Relaxed structures from a DFT study of W substituting for Al at the (101)[010] symmetric tilt grain boundary in θ-CuAl2

They can include metastable forms and reference structures, such as a clean host or a free molecule. Learned potentials proposed many of the starting structures, and made any amorphous part.

A periodic cell (Al63Cu32W), relaxed in r2SCAN:
96
Lattice="12.0028 0 0 0 12.0028 0 0 0 9.5995" pbc="T T T"
Al 5.085 2.035 0.002
W 0.734 3.73 0.007
Al 2.033 6.934 -0.001
Al 11.045 8.082 0.001
Cu 3.05 2.98 1.197
Cu 8.978 2.994 1.21
Cu 6.012 6.002 1.199
Cu 11.987 6.047 1.198
Cu 3.005 9.008 1.197
Cu 8.996 9.008 1.199
Cu 6.014 11.993 1.196
Cu 12 11.974 1.208
Al 1.981 4.978 2.285
Al 9.928 0.92 2.417
Al 3.986 0.966 2.399
Al 6.958 2.047 2.414
Al 0.99 2.092 2.372
Al 5.058 3.963 2.401
Al 11.099 3.987 2.373
Al 8.059 5.051 2.394
Al 3.913 6.91 2.394
Al 9.974 6.981 2.403
Al 6.958 8.046 2.404
Al 0.966 8.055 2.405
Al 5.05 9.96 2.399
Al 11.053 9.956 2.416
Al 8.041 11.037 2.399
Al 2.055 11.055 2.395
Cu 0.02 0.05 3.59
Cu 6.005 0.001 3.597
Cu 3.037 3.009 3.605
Cu 9.056 3.019 3.591
Cu 0.013 6.031 3.606
Cu 6.006 6.004 3.599
Cu 3.01 9.001 3.597
Cu 9.006 9 3.6
Al 2.076 0.978 4.796
Al 8.056 0.974 4.794
Al 5.087 2.06 4.796
Al 11.1 2.095 4.795
Al 1.035 4.031 4.805
Al 7.001 3.971 4.797
Al 3.96 5.058 4.797
Al 9.987 5.074 4.799
Al 2.059 6.958 4.798
Al 8.055 6.955 4.804
Al 5.048 8.042 4.799
Al 11.069 8.08 4.799
Al 0.974 9.998 4.795
Al 6.96 9.957 4.795
Al 3.956 11.052 4.796
Al 9.978 11.055 4.795
Cu 0.022 0.049 5.999
Cu 6.007 -0.001 5.993
Cu 3.037 3.009 5.995
Cu 9.055 3.02 6.001
Cu 0.015 6.032 5.998
Cu 6.004 6.004 5.998
Cu 3.008 9.001 5.997
Cu 9.008 9.002 5.996
Al 9.929 0.925 7.172
Al 3.983 0.96 7.194
Al 6.961 2.047 7.174
Al 0.987 2.093 7.225
Al 5.057 3.963 7.196
Al 11.098 3.99 7.229
Al 8.056 5.052 7.203
Al 3.917 6.913 7.202
Al 9.971 6.981 7.197
Al 6.961 8.042 7.196
Al 0.968 8.056 7.199
Al 5.052 9.958 7.193
Al 11.055 9.958 7.177
Al 8.044 11.04 7.193
Al 2.054 11.055 7.197
Al 1.98 4.976 7.321
Cu 3.052 2.977 8.401
Cu 8.979 2.995 8.381
Cu 6.01 6.001 8.4
Cu 11.985 6.052 8.402
Cu 3.009 9.008 8.399
Cu 8.999 9.011 8.396
Cu 6.015 11.996 8.395
Cu 12 11.977 8.38
Al 2.015 0.994 9.598
Al 8.048 0.957 9.597
Al 10.929 1.921 9.598
Al 6.964 3.963 9.598
Al 3.937 5.029 9.598
Al 10 5.015 9.595
Al 8.068 6.95 9.594
Al 5.048 8.04 9.597
Al 0.967 9.964 9.594
Al 6.955 9.952 9.595
Al 9.961 11.046 9.598
Al 3.953 11.071 9.595

A periodic cell (Al111Cu56W), relaxed in r2SCAN with the first 28 atoms held:
168
Lattice="9.0021 -3.8423 0 6.0014 7.6847 0 0 0 26.5595" pbc="T T T"
Cu 6.043 -1.487 0
Al 4.078 0.1 0
Al 10.079 0.101 0
Al 1.006 0.968 0
Al 7.007 0.969 0
Cu 3.042 2.355 0
Cu 9.043 2.356 0
Al 7.079 3.943 0
Al 13.08 3.943 0
Al 4.006 4.811 0
Al 10.007 4.811 0
Cu 6.042 6.198 0
Al 8.067 -1.391 1.569
Al 5.066 2.451 1.569
Al 11.068 2.452 1.569
Al 8.067 6.294 1.569
Cu 8.968 -3.787 1.955
Cu 5.968 0.055 1.955
Cu 11.969 0.055 1.955
Cu 8.968 3.897 1.955
Cu 8.968 -3.787 24.604
Cu 5.968 0.055 24.604
Cu 11.969 0.055 24.604
Cu 8.968 3.897 24.604
Al 8.067 -1.391 24.991
Al 5.066 2.451 24.991
Al 11.068 2.452 24.991
Al 8.067 6.294 24.991
Al 2.096 1.592 2.363
Al 8.102 1.59 2.368
Al 5.103 5.433 2.372
Al 11.104 5.433 2.372
Al 3.965 0.091 3.503
Al 9.974 0.089 3.504
Al 6.971 3.929 3.51
Al 12.974 3.926 3.514
Cu 9.005 -2.249 3.813
Cu 6.001 1.596 3.814
Cu 12.008 1.597 3.817
Cu 9.008 5.44 3.819
Al 6.961 -0.752 4.173
Al 3.964 3.097 4.179
Al 9.968 3.094 4.176
Al 6.964 6.937 4.174
Al 2.058 1.605 5.368
Al 8.052 1.596 5.354
Al 11.058 5.437 5.373
Al 5.051 5.45 5.376
Cu 9.013 -0.751 5.697
Cu 3.01 -0.742 5.706
Cu 6.007 3.098 5.707
Cu 12.008 3.088 5.718
Al 8.051 -3.087 6.044
Al 11.065 0.741 6.043
Al 8.045 4.603 6.046
Al 5.067 0.752 6.05
Al 6.972 -0.744 7.235
Al 9.96 3.107 7.231
Al 6.961 6.948 7.242
Al 3.967 3.093 7.252
Cu 3.018 0.759 7.581
Cu 9.034 0.769 7.554
Cu 5.98 4.614 7.584
Cu 12.02 4.592 7.596
Al 3.993 -1.579 7.911
Al 10.001 -1.566 7.913
Al 6.969 2.263 7.894
Al 12.889 2.208 7.961
Al 8.072 -3.083 9.108
Al 5.078 0.742 9.133
Al 8.041 4.634 9.068
Al 10.931 0.764 9.335
Cu 8.978 2.299 9.424
Cu 6.046 -1.594 9.488
Cu 3.041 2.233 9.476
Cu 5.978 6.101 9.468
Al 8.076 -0.065 9.727
Al 2.043 -0.086 9.766
Al 11.025 3.747 9.797
Al 5.041 3.757 9.793
Al 3.913 -1.594 10.908
Al 9.924 -1.582 10.911
Al 6.945 2.247 10.922
Al 12.861 2.212 10.951
Cu 8.988 3.81 11.273
Cu 6.053 7.617 11.332
Cu 6.116 -0.082 11.359
Cu 3.073 3.725 11.368
Al 6.853 -2.602 11.744
Al 3.953 1.378 11.748
Al 6.953 5.218 11.704
W 9.473 1.046 11.861
Al 10.826 3.563 12.991
Cu 8.922 -2.5 13.315
Al 4.983 -0.984 13.285
Al 10.832 -0.878 13.289
Cu 11.959 1.426 13.273
Cu 5.966 1.452 13.321
Al 14.063 2.723 13.285
Al 8.026 2.864 13.279
Al 4.925 3.689 13.321
Cu 8.98 5.297 13.292
Al 1.942 -0.127 13.359
Al 7.884 -0.261 13.478
Al 9.927 1.375 14.753
Al 6.889 -2.568 14.855
Al 3.901 1.33 14.87
Al 6.945 5.173 14.873
Cu 3.026 3.715 15.248
Cu 6.031 -0.104 15.256
Cu 9.038 3.775 15.256
Cu 6.001 7.534 15.275
Al 9.923 -1.697 15.64
Al 6.899 2.231 15.638
Al 12.881 2.191 15.645
Al 3.912 -1.621 15.655
Al 8.056 -0.152 16.757
Al 2.038 -0.138 16.785
Al 5.034 3.706 16.787
Al 11.031 3.722 16.798
Cu 9.009 2.189 17.05
Cu 6.011 -1.638 17.102
Cu 3.001 2.2 17.112
Cu 5.995 6.039 17.123
Al 11.04 0.704 17.433
Al 8.038 -3.133 17.462
Al 5.044 0.708 17.462
Al 8.046 4.552 17.468
Al 9.962 -1.63 18.648
Al 6.966 2.214 18.643
Al 3.959 -1.636 18.656
Al 12.943 2.209 18.653
Cu 3 0.712 18.988
Cu 9.001 0.715 18.957
Cu 5.993 4.556 18.986
Cu 12.003 4.561 18.989
Al 6.954 -0.775 19.32
Al 3.954 3.052 19.333
Al 9.949 3.058 19.308
Al 6.955 6.902 19.332
Al 8.041 -3.116 20.521
Al 5.047 0.722 20.517
Al 11.04 0.727 20.513
Al 8.047 4.556 20.517
Cu 2.997 -0.779 20.861
Cu 9.003 -0.771 20.852
Cu 5.999 3.065 20.862
Cu 11.995 3.066 20.86
Al 2.045 1.574 21.192
Al 8.046 1.572 21.177
Al 5.045 5.416 21.194
Al 11.049 5.416 21.195
Al 6.957 -0.766 22.381
Al 3.96 3.072 22.39
Al 9.954 3.072 22.383
Al 6.954 6.916 22.385
Cu 8.998 -2.26 22.742
Cu 6 1.578 22.745
Cu 12 1.578 22.743
Cu 8.999 5.422 22.747
Al 3.961 0.074 23.055
Al 9.962 0.076 23.052
Al 6.961 3.913 23.059
Al 12.961 3.914 23.061
Al 2.098 1.584 24.195
Al 8.101 1.583 24.193
Al 5.1 5.425 24.194
Al 11.104 5.424 24.196

A periodic cell (Al111Cu56W), relaxed in r2SCAN with the first 28 atoms held:
168
Lattice="9.0021 -3.8423 0 6.0014 7.6847 0 0 0 26.5595" pbc="T T T"
Cu 6.043 -1.487 0
Al 4.078 0.1 0
Al 10.079 0.101 0
Al 1.006 0.968 0
Al 7.007 0.969 0
Cu 3.042 2.355 0
Cu 9.043 2.356 0
Al 7.079 3.943 0
Al 13.08 3.943 0
Al 4.006 4.811 0
Al 10.007 4.811 0
Cu 6.042 6.198 0
Al 8.067 -1.391 1.569
Al 5.066 2.451 1.569
Al 11.068 2.452 1.569
Al 8.067 6.294 1.569
Cu 8.968 -3.787 1.955
Cu 5.968 0.055 1.955
Cu 11.969 0.055 1.955
Cu 8.968 3.897 1.955
Cu 8.968 -3.787 24.604
Cu 5.968 0.055 24.604
Cu 11.969 0.055 24.604
Cu 8.968 3.897 24.604
Al 8.067 -1.391 24.991
Al 5.066 2.451 24.991
Al 11.068 2.452 24.991
Al 8.067 6.294 24.991
Al 2.098 1.589 2.369
Al 8.108 1.581 2.368
Al 5.101 5.43 2.363
Al 11.109 5.428 2.369
Al 3.971 0.083 3.495
Al 9.971 0.076 3.525
Al 6.966 3.926 3.489
Al 12.974 3.917 3.515
Cu 9.006 -2.258 3.833
Cu 6.007 1.59 3.813
Cu 12.006 1.591 3.817
Cu 9.007 5.428 3.808
Al 6.968 -0.758 4.183
Al 3.959 3.086 4.173
Al 9.967 3.083 4.176
Al 6.97 6.927 4.175
Al 2.062 1.59 5.378
Al 8.055 1.585 5.355
Al 5.053 5.437 5.363
Al 11.063 5.422 5.375
Cu 3.017 -0.761 5.686
Cu 9.018 -0.776 5.738
Cu 6.008 3.091 5.687
Cu 12.015 3.074 5.722
Al 5.056 0.739 6.021
Al 8.066 4.586 6.036
Al 8.075 -3.118 6.061
Al 11.053 0.739 6.051
Al 6.948 -0.739 7.229
Al 3.978 3.083 7.226
Al 9.972 3.093 7.237
Al 7.005 6.92 7.255
Cu 3.026 0.742 7.563
Cu 9.002 0.763 7.561
Cu 6.022 4.597 7.551
Cu 12.05 4.575 7.6
Al 3.954 -1.602 7.897
Al 6.975 2.25 7.898
Al 12.965 2.208 7.939
Al 9.994 -1.602 7.983
Al 5.056 0.765 9.074
Al 8.056 4.593 9.097
Al 8.098 -3.091 9.162
Al 11.007 0.712 9.166
Cu 5.971 -1.59 9.438
Cu 3.062 2.281 9.439
Cu 9.002 2.268 9.44
Cu 6.026 6.064 9.453
Al 5.08 3.751 9.745
Al 8.003 -0.064 9.774
Al 1.964 0.028 9.795
Al 11.047 3.759 9.77
Al 3.837 -1.575 10.876
W 9.816 -1.511 10.902
Al 6.916 2.243 10.896
Al 12.926 2.238 10.937
Cu 5.946 -0.048 11.283
Cu 9.086 3.74 11.326
Cu 3.124 3.793 11.34
Cu 6.006 7.536 11.367
Al 7.038 -2.405 11.643
Al 3.819 1.346 11.689
Al 9.95 1.293 11.698
Al 6.936 5.161 11.705
Al 7.986 -0.144 13.08
Al 5.086 -1.093 13.246
Al 10.955 -0.986 13.243
Al 1.896 -0.131 13.213
Cu 8.933 -2.418 13.331
Cu 5.955 1.429 13.252
Cu 11.96 1.463 13.314
Al 8.03 2.792 13.266
Al 14.002 2.803 13.321
Al 4.93 3.7 13.302
Al 10.931 3.696 13.34
Cu 8.974 5.294 13.255
Al 3.886 1.316 14.812
Al 6.943 -2.476 14.872
Al 9.905 1.331 14.857
Al 6.923 5.184 14.851
Cu 6.014 -0.075 15.223
Cu 3.015 3.732 15.224
Cu 9.006 3.752 15.232
Cu 6.042 7.601 15.251
Al 3.901 -1.62 15.606
Al 6.881 2.236 15.628
Al 9.898 -1.616 15.663
Al 12.875 2.223 15.661
Al 2.04 -0.123 16.793
Al 8.018 -0.102 16.792
Al 5.025 3.736 16.781
Al 11.017 3.748 16.774
Cu 5.993 -1.606 17.081
Cu 3 2.219 17.09
Cu 8.993 2.222 17.091
Cu 5.99 6.071 17.094
Al 11.034 0.724 17.45
Al 8.036 -3.109 17.463
Al 5.033 0.734 17.453
Al 8.035 4.571 17.453
Al 3.948 -1.612 18.645
Al 12.946 2.23 18.645
Al 9.955 -1.608 18.652
Al 6.955 2.233 18.652
Cu 2.993 0.732 18.98
Cu 8.995 0.738 18.984
Cu 5.997 4.578 18.977
Cu 11.994 4.584 18.971
Al 6.946 -0.758 19.322
Al 3.951 3.075 19.314
Al 9.948 3.08 19.317
Al 6.944 6.921 19.33
Al 8.032 -3.1 20.516
Al 5.037 0.734 20.514
Al 11.042 0.734 20.514
Al 8.037 4.577 20.518
Cu 2.988 -0.765 20.862
Cu 8.994 -0.762 20.859
Cu 5.99 3.079 20.859
Cu 11.992 3.08 20.851
Al 2.035 1.583 21.189
Al 8.038 1.586 21.189
Al 5.035 5.425 21.186
Al 11.037 5.428 21.185
Al 6.951 -0.762 22.383
Al 3.951 3.079 22.382
Al 9.954 3.082 22.382
Al 6.95 6.923 22.384
Cu 8.992 -2.256 22.746
Cu 5.993 1.583 22.742
Cu 11.994 1.585 22.741
Cu 8.994 5.428 22.748
Al 3.961 0.079 23.056
Al 9.962 0.079 23.056
Al 6.959 3.919 23.057
Al 12.961 3.918 23.051
Al 2.095 1.588 24.193
Al 8.094 1.587 24.192
Al 5.094 5.428 24.191
Al 11.101 5.428 24.193

A periodic cell (Al111Cu56W), relaxed in r2SCAN with the first 28 atoms held:
168
Lattice="9.0021 -3.8423 0 6.0014 7.6847 0 0 0 26.5595" pbc="T T T"
Cu 6.043 -1.487 0
Al 4.078 0.1 0
Al 10.079 0.101 0
Al 1.006 0.968 0
Al 7.007 0.969 0
Cu 3.042 2.355 0
Cu 9.043 2.356 0
Al 7.079 3.943 0
Al 13.08 3.943 0
Al 4.006 4.811 0
Al 10.007 4.811 0
Cu 6.042 6.198 0
Al 8.067 -1.391 1.569
Al 5.066 2.451 1.569
Al 11.068 2.452 1.569
Al 8.067 6.294 1.569
Cu 8.968 -3.787 1.955
Cu 5.968 0.055 1.955
Cu 11.969 0.055 1.955
Cu 8.968 3.897 1.955
Cu 8.968 -3.787 24.604
Cu 5.968 0.055 24.604
Cu 11.969 0.055 24.604
Cu 8.968 3.897 24.604
Al 8.067 -1.391 24.991
Al 5.066 2.451 24.991
Al 11.068 2.452 24.991
Al 8.067 6.294 24.991
Al 2.107 1.587 2.358
Al 8.096 1.596 2.365
Al 5.109 5.424 2.362
Al 11.099 5.435 2.365
Al 3.975 0.085 3.519
Al 9.973 0.083 3.479
Al 6.967 3.923 3.518
Al 12.969 3.931 3.489
Cu 9.008 -2.252 3.796
Cu 6 1.593 3.823
Cu 12.015 1.585 3.808
Cu 8.997 5.444 3.813
Al 6.962 -0.753 4.183
Al 3.966 3.082 4.185
Al 9.971 3.098 4.16
Al 6.961 6.936 4.183
Al 8.073 1.599 5.347
Al 2.05 1.604 5.377
Al 5.06 5.417 5.384
Al 11.045 5.444 5.369
Cu 9.022 -0.753 5.667
Cu 2.996 -0.731 5.709
Cu 6.021 3.063 5.735
Cu 12.033 3.082 5.675
Al 8.046 -3.077 6.016
Al 11.079 0.736 6.009
Al 8.044 4.608 6.043
Al 5.099 0.701 6.074
Al 9.983 3.116 7.183
Al 7.044 -0.756 7.32
Al 3.973 3.083 7.265
Al 6.957 6.942 7.255
Cu 9.088 0.797 7.506
Cu 12.015 4.58 7.542
Cu 3.013 0.755 7.611
Cu 6.006 4.575 7.611
Al 3.951 -1.608 7.9
Al 9.942 -1.558 7.932
Al 7.04 2.192 7.939
Al 12.928 2.233 7.924
Al 8.038 -3.039 9.112
Al 5.155 0.703 9.119
Al 8.044 4.599 9.132
Al 11.014 0.684 9.164
Cu 9.076 2.296 9.416
Cu 5.938 -1.656 9.468
Cu 3.096 2.208 9.496
Cu 5.983 6.1 9.471
W 8.169 -0.207 9.772
Al 2.056 -0.112 9.808
Al 5.142 3.692 9.846
Al 11.047 3.746 9.761
Al 7.043 2.088 10.894
Al 12.922 2.212 10.919
Al 3.891 -1.629 10.959
Al 9.958 -1.632 10.956
Cu 5.99 -0.11 11.344
Cu 9.051 3.763 11.349
Cu 3.103 3.744 11.355
Cu 6.074 7.583 11.354
Al 7.057 -2.378 11.641
Al 9.869 1.317 11.645
Al 3.953 1.346 11.749
Al 6.926 5.2 11.743
Al 7.965 -0.113 13.009
Cu 8.984 -2.378 13.328
Al 5.063 -1.066 13.306
Al 11.028 -1.002 13.306
Al 1.926 -0.132 13.286
Cu 5.961 1.434 13.331
Cu 11.933 1.47 13.257
Al 7.946 2.883 13.286
Al 13.93 2.926 13.284
Al 4.931 3.714 13.321
Al 10.915 3.719 13.338
Cu 8.965 5.304 13.308
Al 9.896 1.34 14.831
Al 6.952 -2.455 14.866
Al 3.93 1.358 14.873
Al 6.916 5.207 14.851
Cu 9.021 3.748 15.25
Cu 6.023 -0.08 15.269
Cu 3.033 3.782 15.251
Cu 6.03 7.6 15.256
Al 3.896 -1.622 15.657
Al 9.906 -1.609 15.674
Al 6.891 2.228 15.672
Al 12.904 2.236 15.664
Al 2.042 -0.102 16.802
Al 8.032 -0.113 16.808
Al 5.033 3.739 16.797
Al 11.033 3.734 16.791
Cu 5.997 -1.616 17.109
Cu 3.003 2.233 17.108
Cu 9.002 2.221 17.102
Cu 6.007 6.076 17.107
Al 8.038 -3.114 17.48
Al 5.034 0.734 17.482
Al 11.044 0.739 17.465
Al 8.04 4.57 17.463
Al 3.948 -1.613 18.663
Al 9.957 -1.609 18.657
Al 6.961 2.235 18.658
Al 12.958 2.233 18.668
Cu 2.993 0.736 18.997
Cu 8.999 0.735 18.991
Cu 6 4.582 18.988
Cu 11.993 4.578 18.992
Al 6.949 -0.764 19.337
Al 3.954 3.078 19.331
Al 9.949 3.081 19.329
Al 6.947 6.925 19.337
Al 8.033 -3.105 20.529
Al 5.036 0.736 20.523
Al 11.043 0.737 20.522
Al 8.04 4.58 20.523
Cu 2.988 -0.764 20.871
Cu 8.997 -0.763 20.868
Cu 5.995 3.079 20.864
Cu 11.991 3.08 20.872
Al 2.039 1.585 21.2
Al 8.039 1.584 21.193
Al 5.035 5.424 21.193
Al 11.035 5.426 21.198
Al 6.952 -0.762 22.385
Al 3.955 3.079 22.389
Al 9.953 3.081 22.389
Al 6.95 6.923 22.387
Cu 8.994 -2.257 22.75
Cu 5.995 1.584 22.747
Cu 11.995 1.583 22.749
Cu 8.991 5.429 22.752
Al 3.959 0.08 23.059
Al 9.962 0.076 23.064
Al 6.958 3.92 23.059
Al 12.96 3.918 23.066
Al 2.096 1.587 24.196
Al 8.096 1.587 24.195
Al 5.097 5.428 24.195
Al 11.096 5.431 24.193

A periodic cell (Al111Cu56W), relaxed in r2SCAN with the first 28 atoms held:
168
Lattice="9.0021 -3.8423 0 6.0014 7.6847 0 0 0 26.5595" pbc="T T T"
Cu 6.043 -1.487 0
Al 4.078 0.1 0
Al 10.079 0.101 0
Al 1.006 0.968 0
Al 7.007 0.969 0
Cu 3.042 2.355 0
Cu 9.043 2.356 0
Al 7.079 3.943 0
Al 13.08 3.943 0
Al 4.006 4.811 0
Al 10.007 4.811 0
Cu 6.042 6.198 0
Al 8.067 -1.391 1.569
Al 5.066 2.451 1.569
Al 11.068 2.452 1.569
Al 8.067 6.294 1.569
Cu 8.968 -3.787 1.955
Cu 5.968 0.055 1.955
Cu 11.969 0.055 1.955
Cu 8.968 3.897 1.955
Cu 8.968 -3.787 24.604
Cu 5.968 0.055 24.604
Cu 11.969 0.055 24.604
Cu 8.968 3.897 24.604
Al 8.067 -1.391 24.991
Al 5.066 2.451 24.991
Al 11.068 2.452 24.991
Al 8.067 6.294 24.991
Al 2.105 1.586 2.369
Al 8.107 1.586 2.371
Al 5.105 5.428 2.372
Al 11.108 5.425 2.369
Al 3.973 0.079 3.515
Al 9.975 0.08 3.511
Al 6.973 3.923 3.515
Al 12.975 3.921 3.518
Cu 9.01 -2.258 3.818
Cu 6.008 1.588 3.815
Cu 12.008 1.588 3.821
Cu 9.012 5.43 3.817
Al 6.964 -0.759 4.179
Al 3.965 3.082 4.18
Al 9.966 3.083 4.182
Al 6.966 6.921 4.181
Al 2.06 1.581 5.378
Al 8.058 1.585 5.371
Al 5.058 5.43 5.375
Al 11.064 5.427 5.382
Cu 3.017 -0.77 5.715
Cu 9.015 -0.766 5.704
Cu 6.011 3.081 5.711
Cu 12.011 3.079 5.72
Al 5.066 0.739 6.049
Al 8.066 4.574 6.05
Al 8.065 -3.11 6.051
Al 11.067 0.732 6.05
Al 6.973 -0.758 7.247
Al 6.976 6.923 7.246
Al 3.971 3.081 7.251
Al 9.978 3.079 7.261
Cu 3.031 0.735 7.59
Cu 9.029 0.735 7.576
Cu 6.02 4.582 7.591
Cu 12.034 4.588 7.601
Al 3.993 -1.602 7.939
Al 9.988 -1.614 7.915
Al 6.986 2.234 7.914
Al 12.976 2.228 7.93
Al 8.073 -3.109 9.135
Al 5.087 0.745 9.143
Al 11.049 0.724 9.149
Al 8.089 4.567 9.117
Cu 6.04 -1.601 9.502
Cu 3.039 2.218 9.48
Cu 9.029 2.214 9.481
Cu 6.042 6.059 9.478
Al 2.095 -0.135 9.791
Al 8.072 -0.115 9.768
Al 5.043 3.741 9.795
Al 11.072 3.741 9.789
Al 9.957 -1.641 10.917
Al 6.937 2.246 10.925
Al 12.922 2.242 10.93
Al 3.968 -1.618 10.981
Cu 9.091 3.734 11.339
Cu 3.031 3.762 11.338
Cu 6.08 7.583 11.315
Cu 6.096 -0.04 11.356
Al 7.011 5.171 11.713
Al 7.163 -2.269 11.773
Al 9.767 1.209 11.777
Al 3.935 1.374 11.756
Cu 9.074 -2.499 13.294
Al 5.212 -1.077 13.313
Al 10.818 -0.768 13.304
Al 1.995 -0.19 13.278
Cu 5.944 1.468 13.305
Cu 12.023 1.486 13.266
Al 8.112 2.721 13.299
Al 14.11 2.771 13.274
Al 4.917 3.7 13.265
Al 11.015 3.712 13.299
Cu 9.051 5.27 13.291
W 8.094 -0.092 13.803
Al 3.85 1.38 14.806
Al 7.035 -2.436 14.897
Al 9.991 1.418 14.892
Al 6.987 5.151 14.858
Cu 3.083 3.782 15.238
Cu 5.898 -0.039 15.325
Cu 9.058 3.791 15.27
Cu 6.052 7.538 15.263
Al 3.886 -1.58 15.632
Al 9.852 -1.632 15.59
Al 6.963 2.207 15.603
Al 12.919 2.251 15.637
Al 8.005 -0.099 16.699
Al 2.02 -0.101 16.79
Al 5.056 3.704 16.771
Al 11.054 3.755 16.781
Cu 5.983 -1.608 17.129
Cu 2.945 2.252 17.071
Cu 9.016 2.258 17.127
Cu 6.017 6.032 17.107
Al 11.054 0.761 17.445
Al 8.014 -3.147 17.451
Al 4.992 0.756 17.478
Al 8.062 4.582 17.48
Al 9.931 -1.612 18.626
Al 6.958 2.235 18.648
Al 12.957 2.233 18.647
Al 3.951 -1.601 18.68
Cu 8.985 0.725 18.947
Cu 2.971 0.753 18.973
Cu 5.989 4.563 18.981
Cu 11.992 4.581 18.999
Al 6.937 -0.754 19.317
Al 3.945 3.076 19.309
Al 9.948 3.088 19.336
Al 6.95 6.914 19.319
Al 8.032 -3.101 20.512
Al 5.029 0.743 20.504
Al 11.034 0.733 20.514
Al 8.036 4.583 20.526
Cu 8.988 -0.762 20.837
Cu 2.981 -0.749 20.863
Cu 5.994 3.083 20.865
Cu 11.992 3.071 20.858
Al 2.033 1.596 21.187
Al 8.039 1.582 21.181
Al 5.038 5.425 21.194
Al 11.031 5.428 21.201
Al 6.95 -0.759 22.379
Al 3.952 3.083 22.386
Al 9.953 3.08 22.386
Al 6.95 6.926 22.383
Cu 8.988 -2.253 22.737
Cu 5.992 1.584 22.739
Cu 11.997 1.585 22.747
Cu 8.993 5.432 22.748
Al 9.955 0.081 23.048
Al 3.954 0.084 23.058
Al 6.959 3.921 23.065
Al 12.96 3.917 23.057
Al 2.089 1.59 24.191
Al 8.096 1.587 24.191
Al 5.096 5.429 24.194
Al 11.098 5.428 24.192
